Relaxed structures: P6222 CrSi2(10-10) on I-42d CuGaSe2(110)

3 cells of CrSi2(10-10) on 2 of CuGaSe2(110), with [1-21-3] along [1-10]; the film is strained by +4.0% and +1.7% in the plane and −0.8% along its normal. The learned potential PET-MAD placed the film on the substrate, for up to three pairs of terminations. DFT then relaxed up to 6 Å on each side of the interface, with the rest of the substrate held and the rest of the film rigid, and the same atoms of each slab alone.

The interface (54 Cr, 24 Cu, 24 Ga, 48 Se and 108 Si atoms), relaxed in r2SCAN+rVV10:
258
Lattice="4.6083 6.4309 0 -8.9742 6.4309 0 0 0 60.48" pbc="T T F"
Se -3.401 2.473 7.258
Se -5.584 8.904 7.258
Se -7.938 5.701 7.6
Se -1.146 5.7 7.6
Cu -1.494 3.41 8.204
Ga -5.898 6.819 8.178
Ga 0.893 6.819 8.178
Cu -3.676 9.841 8.204
Cu -6.474 9.459 9.4
Cu 0.317 9.459 9.4
Se 0.098 2.423 9.613
Se -4.485 5.522 9.608
Se 2.306 5.522 9.608
Ga -2.25 6.434 9.597
Ga 4.541 6.435 9.597
Se -2.085 8.853 9.613
Se -5.537 8.832 11.544
Se 1.254 8.832 11.544
Ga -1.067 3.226 11.568
Se -7.863 5.647 11.588
Se -1.071 5.647 11.588
Cu -5.586 6.423 11.553
Cu 1.205 6.423 11.553
Ga -3.25 9.657 11.568
Cu 0 0 13.547
Ga -4.487 3.215 13.547
Ga 2.304 3.215 13.547
Se -4.448 5.639 13.531
Se 2.343 5.639 13.531
Cu -2.183 6.431 13.547
Se 0.021 2.399 13.562
Se -2.161 8.83 13.562
Se -3.356 2.424 15.54
Cu -1.091 3.215 15.524
Se -1.07 5.615 15.509
Ga -5.579 6.431 15.524
Ga 1.213 6.431 15.524
Se -5.539 8.855 15.54
Cu -3.274 9.646 15.524
Se -3.253 12.045 15.509
Ga 0 0 17.502
Se 0.039 2.424 17.487
Cu -4.487 3.215 17.502
Cu 2.304 3.215 17.502
Se -4.466 5.615 17.518
Se 2.326 5.615 17.518
Ga -2.183 6.431 17.502
Se -2.144 8.855 17.487
Ga -1.091 3.215 19.48
Se -7.843 5.639 19.496
Se -1.052 5.639 19.496
Cu -5.579 6.431 19.48
Cu 1.213 6.431 19.48
Se -5.557 8.83 19.465
Se 1.234 8.83 19.465
Ga -3.274 9.646 19.48
Se -4.448 5.639 21.443
Se 2.343 5.639 21.443
Cu 0 0 21.458
Se 0.021 2.399 21.473
Ga -4.487 3.215 21.458
Ga 2.304 3.215 21.458
Cu -2.183 6.431 21.458
Se -2.161 8.83 21.473
Cu -1.091 3.215 23.436
Se -1.07 5.615 23.421
Ga -5.579 6.431 23.436
Ga 1.213 6.431 23.436
Cu -3.274 9.646 23.436
Se -3.253 12.045 23.421
Se -3.356 2.424 23.451
Se -5.539 8.855 23.451
Se -2.078 8.827 25.319
Ga 0.022 0.071 25.403
Se 0.052 2.484 25.398
Cu -4.47 3.273 25.383
Se 2.37 5.588 25.383
Cu -6.64 9.628 25.45
Se -4.483 5.646 25.463
Ga -2.167 6.397 25.457
Cu 1.108 6.339 27.233
Se 1.277 8.748 27.239
Ga -3.268 9.599 27.232
Se -7.844 5.651 27.399
Cu -5.583 6.482 27.44
Ga -1.057 3.216 27.465
Se -1.15 5.668 27.537
Se -5.543 8.892 27.45
Se 0.25 2.379 29.288
Se 1.957 5.605 29.311
Cu 4.415 6.373 29.321
Se -2.204 9.021 29.337
Ga 0.26 9.358 29.339
Se -4.253 5.863 29.389
Ga -5.353 10.259 29.544
Cu -1.979 6.501 30.102
Cr 0.959 4.043 31.01
Cr -3.512 4.215 31.135
Cr -3.4 10.475 31.086
Si -0.095 6.17 31.529
Si -4.456 12.585 31.599
Si -4.677 6.273 31.654
Si -1.309 4.091 32.114
Si 1.049 8.451 32.082
Si -5.758 10.547 32.115
Si -1.182 10.566 32.111
Si 0.935 1.96 32.224
Si -3.518 8.403 32.214
Cr -2.398 6.276 32.819
Cr -6.921 6.243 32.896
Cr 2.131 6.247 32.881
Si -1.313 1.939 33.408
Si 0.963 4.093 33.431
Si -5.754 8.367 33.428
Si -1.22 8.393 33.418
Si -3.472 10.521 33.449
Si -3.583 4.092 33.467
Si -0.149 6.235 34.028
Si -4.685 6.229 34.134
Si 4.364 6.229 34.084
Cr 0.927 1.954 34.725
Cr -1.312 4.095 34.688
Cr -3.514 8.369 34.722
Cr 1.006 8.382 34.702
Cr -5.751 10.503 34.693
Cr -1.215 10.511 34.701
Si -6.955 6.223 35.313
Si -2.398 6.229 35.317
Si 2.103 6.228 35.295
Si -1.344 1.931 35.941
Si -1.255 8.364 35.947
Si -3.558 4.083 35.966
Si 0.965 4.088 35.964
Si -5.795 8.358 35.952
Si -3.482 10.513 35.967
Cr -4.678 6.218 36.584
Cr -0.152 6.214 36.568
Cr 4.376 6.213 36.576
Si 0.934 1.924 37.179
Si -1.312 4.081 37.179
Si -3.513 8.355 37.179
Si 1.015 8.355 37.179
Si -5.758 10.512 37.179
Si -1.231 10.512 37.179
Si -6.938 6.22 37.834
Si -2.41 6.22 37.834
Si 2.117 6.22 37.834
Cr -1.333 1.937 38.44
Cr -3.57 4.073 38.442
Cr 0.957 4.073 38.442
Cr -5.779 8.368 38.44
Cr -1.252 8.368 38.44
Cr -3.489 10.504 38.442
Si -4.676 6.219 39.063
Si -0.148 6.219 39.063
Si 4.38 6.219 39.063
Si 0.913 1.935 39.704
Si -1.291 4.071 39.705
Si -3.533 8.366 39.704
Si 0.994 8.366 39.704
Si -5.737 10.502 39.705
Si -1.21 10.502 39.705
Cr -6.941 6.219 40.314
Cr -2.413 6.219 40.314
Cr 2.114 6.219 40.314
Si -1.33 1.924 40.926
Si -3.575 4.081 40.925
Si 0.952 4.081 40.925
Si -5.776 8.355 40.926
Si -1.249 8.355 40.926
Si -3.494 10.512 40.925
Si -4.674 6.22 41.581
Si -0.147 6.22 41.581
Si 4.381 6.22 41.581
Cr 0.931 1.937 42.187
Cr -1.307 4.073 42.189
Cr -3.515 8.368 42.187
Cr 1.012 8.368 42.187
Cr -5.753 10.504 42.189
Cr -1.226 10.504 42.189
Si -6.939 6.219 42.81
Si -2.412 6.219 42.81
Si 2.116 6.219 42.81
Si -1.35 1.935 43.451
Si -3.554 4.071 43.452
Si 0.973 4.071 43.452
Si -5.797 8.366 43.451
Si -1.269 8.366 43.451
Si -3.474 10.502 43.452
Cr -4.677 6.219 44.06
Cr -0.15 6.219 44.06
Cr 4.378 6.219 44.06
Si 0.934 1.924 44.672
Si -1.312 4.081 44.672
Si -3.513 8.355 44.672
Si 1.015 8.355 44.672
Si -5.758 10.512 44.672
Si -1.231 10.512 44.672
Si -6.938 6.22 45.328
Si -2.41 6.22 45.328
Si 2.117 6.22 45.328
Cr -1.333 1.937 45.933
Cr -3.57 4.073 45.935
Cr 0.957 4.073 45.935
Cr -5.779 8.368 45.933
Cr -1.252 8.368 45.933
Cr -3.489 10.504 45.935
Si -4.676 6.219 46.557
Si -0.148 6.219 46.557
Si 4.38 6.219 46.557
Si 0.913 1.935 47.198
Si -1.291 4.071 47.199
Si -3.533 8.366 47.198
Si 0.994 8.366 47.198
Si -5.737 10.502 47.199
Si -1.21 10.502 47.199
Cr -6.941 6.219 47.807
Cr -2.413 6.219 47.807
Cr 2.114 6.219 47.807
Si -1.329 1.928 48.431
Si -3.573 4.074 48.425
Si 0.954 4.074 48.425
Si -5.776 8.359 48.431
Si -1.249 8.359 48.431
Si -3.492 10.505 48.425
Si -4.672 6.22 49.09
Si -0.144 6.22 49.09
Si 4.383 6.22 49.09
Cr 0.929 1.939 49.667
Cr -1.307 4.068 49.655
Cr -3.518 8.37 49.667
Cr 1.01 8.37 49.667
Cr -5.754 10.498 49.655
Cr -1.226 10.498 49.655
Si -6.939 6.209 50.35
Si -2.412 6.209 50.35
Si 2.115 6.209 50.35
Si -3.524 4.052 50.945
Si 1.004 4.052 50.945
Si -3.443 10.483 50.945
Si -1.372 1.944 50.954
Si -5.819 8.374 50.954
Si -1.291 8.374 50.954
Cr -4.635 6.181 51.514
Cr -0.107 6.181 51.514
Cr 4.42 6.181 51.514
Si 0.883 1.881 52.303
Si -5.69 4.081 52.259
Si -1.163 4.081 52.259
Si -3.563 8.312 52.303
Si 0.964 8.312 52.303
Si -5.61 10.512 52.259
Si -6.837 6.255 52.849
Si -2.309 6.255 52.849
Si 2.218 6.255 52.849
Cr -1.341 1.901 53.238
Cr -5.788 8.332 53.238
Cr -1.26 8.332 53.238

The strained slab of P6222 CrSi2(10-10) alone (54 Cr and 108 Si atoms), relaxed in r2SCAN+rVV10:
162
Lattice="4.6083 6.4309 0 -8.9742 6.4309 0 0 0 35.84" pbc="T T F"
Cr -3.481 4.183 6.895
Cr 1.046 4.183 6.895
Cr -3.401 10.613 6.895
Si -4.55 6.195 7.313
Si -0.022 6.195 7.313
Si -4.469 12.626 7.313
Si -1.265 4.144 7.809
Si -5.712 10.575 7.809
Si -1.184 10.575 7.809
Si 0.966 1.999 7.893
Si -3.481 8.43 7.894
Si 1.046 8.43 7.893
Cr -6.894 6.265 8.603
Cr -2.366 6.265 8.603
Cr 2.161 6.265 8.603
Si -1.291 1.964 9.141
Si -5.737 8.394 9.141
Si -1.21 8.394 9.141
Si -3.547 4.117 9.194
Si 0.98 4.116 9.194
Si -3.467 10.547 9.194
Si -4.664 6.258 9.793
Si -0.136 6.258 9.793
Si 4.391 6.258 9.793
Cr 0.944 1.964 10.437
Cr -1.283 4.103 10.418
Cr -3.503 8.395 10.437
Cr 1.025 8.395 10.437
Cr -5.729 10.534 10.418
Cr -1.202 10.534 10.418
Si -6.924 6.243 11.036
Si -2.397 6.243 11.036
Si 2.131 6.243 11.036
Si -1.324 1.95 11.671
Si -3.542 4.1 11.692
Si 0.986 4.1 11.692
Si -5.77 8.381 11.671
Si -1.243 8.381 11.671
Si -3.461 10.531 11.692
Cr -4.657 6.235 12.306
Cr -0.129 6.235 12.306
Cr 4.398 6.235 12.306
Si 0.954 1.943 12.906
Si -1.292 4.1 12.905
Si -3.493 8.374 12.906
Si 1.034 8.374 12.906
Si -5.738 10.531 12.905
Si -1.211 10.531 12.905
Si -6.918 6.239 13.561
Si -2.391 6.239 13.561
Si 2.137 6.239 13.561
Cr -1.313 1.956 14.167
Cr -3.55 4.092 14.169
Cr 0.977 4.092 14.169
Cr -5.759 8.387 14.167
Cr -1.232 8.387 14.167
Cr -3.47 10.523 14.169
Si -4.656 6.238 14.79
Si -0.128 6.238 14.79
Si 4.399 6.238 14.79
Si 0.933 1.954 15.431
Si -1.271 4.09 15.432
Si -3.513 8.385 15.431
Si 1.014 8.385 15.431
Si -5.718 10.521 15.432
Si -1.19 10.521 15.432
Cr -6.921 6.238 16.04
Cr -2.394 6.238 16.04
Cr 2.134 6.238 16.04
Si -1.31 1.943 16.652
Si -3.555 4.1 16.652
Si 0.972 4.1 16.652
Si -5.757 8.374 16.652
Si -1.229 8.374 16.652
Si -3.475 10.531 16.652
Si -4.654 6.239 17.308
Si -0.127 6.239 17.308
Si 4.4 6.239 17.308
Cr 0.951 1.956 17.913
Cr -1.287 4.092 17.915
Cr -3.496 8.387 17.913
Cr 1.032 8.387 17.913
Cr -5.733 10.523 17.915
Cr -1.206 10.523 17.915
Si -6.919 6.238 18.537
Si -2.392 6.238 18.537
Si 2.135 6.238 18.537
Si -1.331 1.954 19.177
Si -3.535 4.09 19.179
Si 0.993 4.09 19.179
Si -5.777 8.385 19.177
Si -1.25 8.385 19.177
Si -3.454 10.521 19.179
Cr -4.657 6.238 19.787
Cr -0.13 6.238 19.787
Cr 4.398 6.238 19.787
Si 0.954 1.943 20.399
Si -1.292 4.1 20.399
Si -3.493 8.374 20.399
Si 1.034 8.374 20.399
Si -5.738 10.531 20.399
Si -1.211 10.531 20.399
Si -6.918 6.239 21.055
Si -2.391 6.239 21.055
Si 2.137 6.239 21.055
Cr -1.313 1.956 21.66
Cr -3.55 4.092 21.662
Cr 0.977 4.092 21.662
Cr -5.759 8.387 21.66
Cr -1.232 8.387 21.66
Cr -3.47 10.523 21.662
Si -4.656 6.238 22.283
Si -0.128 6.238 22.283
Si 4.399 6.238 22.283
Si 0.933 1.954 22.924
Si -1.271 4.09 22.926
Si -3.513 8.385 22.924
Si 1.014 8.385 22.924
Si -5.718 10.521 22.926
Si -1.19 10.521 22.926
Cr -6.921 6.238 23.534
Cr -2.394 6.238 23.534
Cr 2.134 6.238 23.534
Si -1.31 1.947 24.158
Si -3.554 4.093 24.151
Si 0.974 4.093 24.151
Si -5.756 8.378 24.158
Si -1.229 8.378 24.158
Si -3.473 10.524 24.151
Si -4.652 6.239 24.816
Si -0.125 6.239 24.816
Si 4.403 6.239 24.816
Cr 0.949 1.958 25.393
Cr -1.287 4.087 25.381
Cr -3.498 8.389 25.393
Cr 1.03 8.389 25.393
Cr -5.734 10.517 25.381
Cr -1.207 10.517 25.381
Si -6.92 6.228 26.077
Si -2.392 6.228 26.077
Si 2.135 6.228 26.077
Si -1.352 1.962 26.681
Si -3.504 4.071 26.672
Si 1.023 4.071 26.672
Si -5.799 8.393 26.681
Si -1.272 8.393 26.681
Si -3.423 10.502 26.672
Cr -4.615 6.2 27.24
Cr -0.088 6.2 27.24
Cr 4.44 6.2 27.24
Si 0.903 1.9 28.03
Si -5.671 4.1 27.986
Si -1.143 4.1 27.986
Si -3.543 8.331 28.03
Si 0.984 8.331 28.03
Si -5.59 10.531 27.986
Si -6.817 6.274 28.576
Si -2.289 6.274 28.576
Si 2.238 6.274 28.576
Cr -1.321 1.92 28.965
Cr -5.768 8.351 28.965
Cr -1.24 8.351 28.965
